Relaxed surfaces of Co4Al2O9 (P-3c1)

Miller indices refer to the conventional cell with roughly a = 4.8 Å, c = 13.0 Å. A slab's termination, or an adsorbate's site, needn't be the most stable one. Unless it was free, the lattice is the bulk crystal's, which may come from another functional.

A (0001) slab (4 Al, 8 Co and 18 O atoms), relaxed in r2SCAN:
30
Lattice="4.75 0 0 -2.375 4.1136 0 0 0 26.6972" pbc="T T F"
Co 0 2.742 7.401
O 3.168 0.084 7.938
O 0.863 1.328 7.938
O 3.093 2.702 7.938
Co 0 0 8.898
Al 2.375 1.371 9.107
O 1.486 0.023 10.102
O 3.987 1.275 10.102
O 1.652 2.815 10.102
Al 0 2.742 10.954
Co 0 0 11.397
O 0.735 1.503 12.254
O -1.44 2.725 12.254
O 0.705 3.998 12.254
Co 2.375 1.371 13.191
Co 0 2.742 13.506
O 1.67 0.115 14.443
O 3.815 1.388 14.443
O 1.64 2.61 14.443
Co 0 0 15.3
Al 2.375 1.371 15.744
O 0.723 1.298 16.595
O -1.612 2.838 16.595
O 0.889 4.09 16.595
Al 0 2.742 17.59
Co 0 0 17.799
O -0.718 1.411 18.759
O 1.512 2.786 18.759
O -0.793 4.03 18.759
Co 2.375 1.371 19.296

A (01-12) slab (12 Al, 24 Co and 54 O atoms), relaxed in r2SCAN:
90
Lattice="4.75 0 0 0 15.3726 0 0 0 23.1155" pbc="T T F"
O 3.981 2.133 7.04
O 3.144 9.819 7.04
O 3.099 4.669 7.06
O 4.036 7.249 7.056
O 4.026 12.355 7.06
O 3.089 14.935 7.056
Al 2.486 1.256 7.501
Co 4.663 3.834 7.457
Co 2.465 6.363 7.484
Al 4.639 8.942 7.501
Co 2.462 11.52 7.457
Co 4.66 14.049 7.484
O 0.929 0.214 7.981
O 1.466 2.722 7.999
O 1.446 7.901 7.981
O 0.909 10.409 7.999
O 0.932 5.323 8.083
O 1.443 13.009 8.083
Co 0.009 1.673 8.733
Al 2.345 4.196 8.723
Co 0.016 6.841 8.746
Co 2.366 9.359 8.733
Al 0.03 11.882 8.723
Co 2.359 14.528 8.746
O 4.021 3.429 9.149
O 3.104 11.115 9.149
O 3.1 0.863 9.197
O 3.137 5.97 9.159
O 4.025 8.55 9.197
O 3.988 13.657 9.159
O 0.761 1.736 10.484
O 1.661 4.269 10.464
O 0.727 6.821 10.515
O 1.614 9.422 10.484
O 0.714 11.955 10.464
O 1.648 14.507 10.515
Co 2.373 0.863 10.92
Al 0.029 3.487 10.861
Co 2.388 6.032 10.88
Co 0.002 8.549 10.92
Al 2.346 11.173 10.861
Co 4.737 13.718 10.88
O 3.315 2.39 11.509
O 3.81 10.076 11.509
O 3.864 4.944 11.558
O 3.315 7.498 11.607
O 3.261 12.63 11.558
O 3.81 15.184 11.607
Co 0.002 1.339 12.196
Co 2.388 3.856 12.236
Co 2.373 9.025 12.196
Co 4.737 11.543 12.236
Al 0.029 6.401 12.255
Al 2.346 14.087 12.255
O 1.614 0.465 12.632
O 0.727 3.067 12.601
O 0.761 8.152 12.632
O 1.648 10.753 12.601
O 1.661 5.619 12.652
O 0.714 13.305 12.652
O 4.025 1.338 13.918
O 3.1 9.025 13.918
O 3.137 3.917 13.957
O 4.021 6.459 13.967
O 3.988 11.604 13.957
O 3.104 14.145 13.967
Co 2.366 0.529 14.383
Co 0.016 3.046 14.37
Al 2.345 5.692 14.392
Co 0.009 8.215 14.383
Co 2.359 10.733 14.37
Al 0.03 13.378 14.392
O 0.932 4.565 15.033
O 1.443 12.251 15.033
O 1.446 1.987 15.134
O 1.466 7.165 15.117
O 0.929 9.673 15.134
O 0.909 14.852 15.117
Al 4.639 0.946 15.614
Co 2.465 3.525 15.631
Al 2.486 8.632 15.614
Co 4.66 11.211 15.631
Co 4.663 6.054 15.659
Co 2.462 13.74 15.659
O 3.144 0.068 16.076
O 4.036 2.639 16.059
O 3.099 5.219 16.056
O 3.981 7.755 16.076
O 3.089 10.326 16.059
O 4.026 12.905 16.056

A (10-14) slab (20 Al, 40 Co and 90 O atoms), relaxed in r2SCAN:
150
Lattice="4.75 0 0 0 20.9613 0 0 0 26.7621" pbc="T T F"
O 3.25 6.111 7.077
O 1.409 9.538 7.144
O 3.313 20.066 7.109
O 4.097 1.695 7.75
O 0.645 12.155 7.727
O 4.075 15.387 7.722
O 0.691 4.915 7.761
O 3.92 8.546 7.778
O 0.788 19.064 7.76
Co 4.71 20.755 7.94
Co 4.568 6.817 7.998
Co 0.009 10.193 7.959
Co 0.122 17.437 8.065
Al 4.689 3.411 8.226
Al 0.054 13.83 8.207
Al 2.245 5.512 8.397
Co 2.388 19.529 8.535
Co 2.488 1.976 8.606
Co 2.323 9.002 8.555
Co 2.276 12.435 8.574
Al 2.624 15.89 8.631
O 3.079 17.695 8.622
O 1.709 14.303 8.687
O 1.684 0.294 8.783
O 3.038 3.807 8.75
O 1.57 7.285 8.754
O 3.057 10.758 8.79
O 1.005 16.719 9.512
O 3.875 20.288 9.548
O 0.92 2.765 9.587
O 3.771 6.25 9.558
O 0.856 9.812 9.575
O 3.834 13.242 9.592
O 1.598 5.319 10.302
O 1.689 19.277 10.342
O 3.105 1.818 10.375
O 3.05 8.803 10.372
O 1.638 12.295 10.385
O 3.164 15.774 10.363
Co 2.34 7.054 10.5
Co 2.398 17.547 10.497
Al 2.389 0.096 10.57
Co 2.355 3.618 10.57
Al 2.354 10.562 10.57
Co 2.391 14.053 10.586
Al 0.016 2.25 11.108
Co 4.731 5.801 11.122
Co 4.708 9.254 11.113
Al 4.738 12.706 11.116
Co 0.05 16.28 11.132
Co 0.036 19.744 11.097
O 0.757 0.566 11.321
O 4.039 4.05 11.306
O 0.711 7.545 11.349
O 3.984 11.043 11.34
O 0.718 14.52 11.312
O 4.046 18.025 11.319
O 1.443 3.052 12.118
O 3.28 6.59 12.101
O 1.439 10.057 12.117
O 3.306 13.515 12.12
O 1.483 17.082 12.084
O 3.302 20.538 12.098
O 4.015 2.08 12.866
O 0.689 5.583 12.895
O 3.993 9.055 12.917
O 0.727 12.559 12.882
O 4.082 16.075 12.888
O 0.757 19.543 12.895
Co 0.018 0.365 13.116
Co 4.745 3.839 13.074
Al 4.724 7.359 13.128
Co 4.721 10.834 13.13
Co 0.008 14.322 13.073
Al 0.028 17.867 13.129
Co 2.357 6.037 13.646
Al 2.347 9.497 13.634
Co 2.404 16.529 13.632
Al 2.4 20.005 13.634
Co 2.38 2.563 13.688
Co 2.367 13.041 13.689
O 3.132 18.309 13.845
O 1.686 0.819 13.867
O 3.11 4.322 13.896
O 1.618 7.821 13.867
O 3.043 11.289 13.874
O 1.648 14.804 13.88
O 0.931 3.35 14.645
O 3.819 13.849 14.642
O 0.936 17.307 14.645
O 3.822 6.826 14.665
O 0.892 10.281 14.678
O 3.845 20.774 14.661
O 1.618 5.836 15.441
O 3.078 9.338 15.443
O 1.657 12.844 15.45
O 3.141 16.321 15.422
O 1.664 19.819 15.413
O 3.086 2.352 15.456
Co 2.394 0.601 15.64
Co 2.325 11.083 15.63
Al 2.387 14.658 15.646
Co 2.417 18.11 15.649
Al 2.359 4.152 15.654
Co 2.339 7.62 15.665
Co 0.02 2.784 16.193
Al 4.736 6.307 16.192
Co 4.734 13.311 16.176
Al 0.021 16.802 16.192
Co 4.727 9.816 16.265
Co 0.035 20.31 16.262
O 4.02 4.585 16.387
O 0.686 8.086 16.42
O 3.96 11.59 16.399
O 0.737 15.069 16.378
O 4.074 18.561 16.39
O 0.777 1.084 16.46
O 3.354 0.153 17.204
O 1.455 3.637 17.175
O 3.25 7.076 17.214
O 3.291 14.122 17.17
O 1.519 17.552 17.187
O 1.37 10.645 17.251
O 4.087 2.596 18.012
O 0.691 6.109 17.979
O 4.068 16.606 17.972
O 0.805 20.079 18.008
O 4.046 9.669 18.14
Al 4.501 11.474 18.131
O 0.666 13.06 18.075
Co 4.637 4.426 18.156
Co 4.737 7.835 18.227
Co 0.099 14.928 18.188
Co 0.052 18.361 18.207
Al 0.13 0.89 18.365
Al 2.436 2.991 18.536
Al 2.321 13.534 18.556
Co 2.253 9.927 18.697
Co 2.415 6.609 18.823
Co 2.366 17.171 18.803
Co 2.557 20.546 18.764
O 1.684 1.488 19.001
O 3.028 4.707 19.012
O 1.587 8.3 19.002
O 3.05 11.977 19.04
O 1.73 15.209 19.035
O 3.205 18.818 18.984
O 0.966 17.826 19.618
O 3.875 0.291 19.685
O 3.812 7.298 19.653

A (01-13) slab (16 Al, 32 Co and 72 O atoms), relaxed in r2SCAN with the first 50 atoms held:
120
Lattice="4.75 0 0 -2.375 17.9144 0 0 0 27.2808" pbc="T T F"
Al 2.375 9.587 11.316
O 3.115 11.377 11.325
O 0.931 5.504 11.384
Co 2.375 1.41 11.52
O 0.733 17.52 11.483
Co 0 7.092 11.795
O -0.733 8.896 11.833
O 1.444 2.997 11.932
O 1.635 15.038 11.991
Al 2.375 16.829 12
Co 2.375 4.611 12.261
O 3.079 6.387 12.313
O 0.908 0.48 12.403
O 0.704 12.488 12.494
Co 0 14.264 12.546
Al 0 2.047 12.807
O 4.01 3.837 12.816
O -0.931 15.878 12.875
O 1.642 9.98 12.974
Co 2.375 11.784 13.011
O 3.108 1.355 13.324
Co 0 17.466 13.286
O -1.444 13.371 13.423
O 0.74 7.498 13.482
Al 0 9.288 13.491
Co 2.375 14.985 13.752
O 1.671 16.761 13.804
O -0.908 10.855 13.894
O 1.671 4.948 13.985
Co 2.375 6.724 14.037
Al 0 12.421 14.297
O 0.74 14.211 14.307
O 3.306 8.338 14.366
O 0.733 2.439 14.465
Co 0 4.243 14.502
Co 2.375 9.925 14.777
O 1.642 11.729 14.815
O 3.819 5.831 14.914
Al 2.375 1.748 14.982
O -0.74 17.872 14.973
Co 0 7.445 15.243
O 0.704 9.221 15.295
O 3.283 3.314 15.385
O -1.671 15.322 15.476
Co 2.375 17.098 15.527
Al 2.375 4.88 15.788
O 1.635 6.671 15.798
O 3.819 0.797 15.856
O -0.733 12.813 15.956
Co 0 14.617 15.993
O 1.585 4.146 6.94
Al 0.065 3.475 7.466
O 0.663 1.732 7.55
O 3.871 5.008 7.722
Co 2.262 1.033 8.124
O -0.718 17.205 8.062
O 3.268 2.627 8.256
O -1.618 14.739 8.52
Co 2.36 4.296 8.567
Co 2.461 16.489 8.607
O 3.816 0.156 8.939
O 1.618 6.05 8.901
O -0.72 12.221 9.022
Al -0.066 5.663 9.11
Al -0.113 13.974 9.126
Co -0.052 1.789 9.258
O 0.683 3.638 9.332
O 0.906 15.507 9.362
O 3.109 9.693 9.546
Co 2.458 11.429 9.603
O 1.439 13.043 9.805
Al 0.035 17.097 9.786
O 1.6 1.014 9.851
O -0.735 7.134 9.969
Co -0.041 8.997 10.077
O 3.234 4.737 10.35
Co 2.365 14.619 10.272
O -1.637 16.422 10.345
O 0.929 10.546 10.427
Al 2.354 6.493 10.476
Co 0.006 12.157 10.756
O 1.462 8.031 10.908
O -0.727 13.918 10.866
O 4.03 2.119 11.009
Co 0.01 3.865 11.087
Co 0.026 2.381 16.271
O 0.749 4.192 16.322
O 3.134 10.325 16.449
O 0.93 16.182 16.439
Al 2.339 12.141 16.521
Co -0.028 17.785 16.709
O 1.666 1.671 16.796
O -0.707 7.79 16.922
O 1.457 13.726 16.937
Co 0.019 9.554 17.029
Al 2.46 15.256 17.193
O 3.156 5.285 17.446
O 0.932 11.172 17.375
O -1.718 17.039 17.422
Co 2.394 7.083 17.521
Co -0.088 12.753 17.695
O -0.766 14.506 17.768
O 4.077 2.759 17.937
Al 0.091 4.602 18.025
O 1.461 8.66 17.978
Co 2.472 10.269 18.173
O 3.096 12.016 18.25
O 2.975 0.123 18.319
O 0.948 6.196 18.443
Co 2.453 1.867 18.578
Al -0.079 7.736 18.659
O -0.701 9.489 18.762
O 1.587 3.638 18.88
Co 4.519 0.175 19.012
Co 2.528 5.219 19.19
O 3.177 6.978 19.272
O 1.052 1.231 19.442
Co 0.064 2.745 19.64
O 4.085 4.465 19.739
O 3.544 1.551 20.079
